ScTi2Sb (Cmcm)

The starting structure is a guess, made by putting other elements into another crystal's structure, and relaxing or resizing it with learned potentials.

Method
We optimised the atoms and lattice with plane-wave r2SCAN in VASP, keeping the symmetry. We then ran the hybrid HSE06 (VASP) on the result. For comparison we relaxed it with PBEsol (VASP) and the machine-learned potential PET-MAD-S 1.6.

Computing times, on virtual CPUs of a shared Intel Xeon server
Method | k-points | One run
r2SCAN (VASP) | 9×9×9 | not given
r2SCAN (GPAW) | 9×9×9 | 2.1 h on 8 CPUs
PBEsol (VASP) | 9×9×9 | not given
HLE17 (VASP) | 9×9×9 | not given
SCAN+rVV10 (VASP) | 9×9×9 | not given
HSE06 (VASP) | 8×8×8 | not given
PET-MAD-S 1.6 | n/a | under 1 s on 1 CPU
One run is the wall time to compute the 8-atom cell from scratch, at fixed geometry with those k-points, plus any analysis of its bands, orbitals and charges, which differs between methods. HSE06 (VASP) takes its exact exchange from every second k-point along each axis.

HSE06 tends to make a metal's bands too wide and its moments too large, so a GGA is often nearer to measurement. The density of states is a broadened average over interpolated bands, and can be 20% or more from the value at the Fermi level itself.

Properties
Method | Formation energy (eV/atom) | Volume per atom (Å³) | Bulk modulus (GPa) | Density of states at E_F (states/eV per atom)
r2SCAN | −0.644 | 20.21 | n/a | 0.85
HSE06 | n/a | n/a | n/a | 0.54
PBEsol | −0.603 | 19.51 | n/a | 0.91
PET-MAD-S 1.6 | −0.635 | 20.36 | 82 | n/a

It has no band gap in r2SCAN, and the states at the Fermi level are mainly Ti d and Sc d. It has none in HSE06 either.

Stability
At 0 K, PET-MAD-S 1.6 finds no imaginary vibration in a supercell of 32 atoms.

Structure
The crystal is orthorhombic (Cmcm). Its primitive cell in extended XYZ format, in Å:
8
Lattice="4.0407 0 0 0 0 4.0475 2.0204 -9.8878 0" pbc="T T T"
Sc 2.02 -6.089 3.036
Sc 4.041 -3.799 1.012
Ti 4.041 -8.902 3.036
Ti 2.02 -0.986 1.012
Ti 4.041 -1.001 3.036
Ti 2.02 -8.886 1.012
Sb 2.02 -3.147 3.036
Sb 4.041 -6.741 1.012